Relaxed surfaces of CaCuPd (Pnma)

Miller indices refer to the conventional cell with roughly a = 7.1 Å, b = 4.4 Å, c = 7.6 Å. A slab's termination, or an adsorbate's site, needn't be the most stable one. Unless it was free, the lattice is the bulk crystal's, which may come from another functional.

A (010) slab (8 Ca, 8 Cu and 8 Pd atoms), relaxed in RPBE with the first 12 atoms held:
24
Lattice="7.2099 0 0 0 7.6301 0 0 0 21.7072" pbc="T T F"
Pd 4.94 4.433 6.336
Cu 2.322 4.61 6.257
Cu 5.927 6.835 6.257
Pd 1.335 7.012 6.336
Ca 3.589 1.452 6.429
Ca 7.194 2.363 6.429
Pd 5.768 0.655 8.396
Pd 2.163 3.16 8.396
Cu 1.372 0.643 8.536
Cu 4.977 3.172 8.536
Ca 0.025 5.389 8.521
Ca 3.63 6.056 8.521
Ca 3.577 1.569 10.688
Ca 7.182 2.243 10.69
Cu 2.248 4.448 10.687
Cu 5.852 6.995 10.687
Pd 5.057 4.488 10.806
Pd 1.453 6.957 10.806
Ca 0.019 5.266 12.794
Ca 3.623 6.177 12.793
Pd 5.843 0.639 12.88
Cu 1.256 0.772 12.941
Cu 4.859 3.04 12.941
Pd 2.237 3.174 12.88
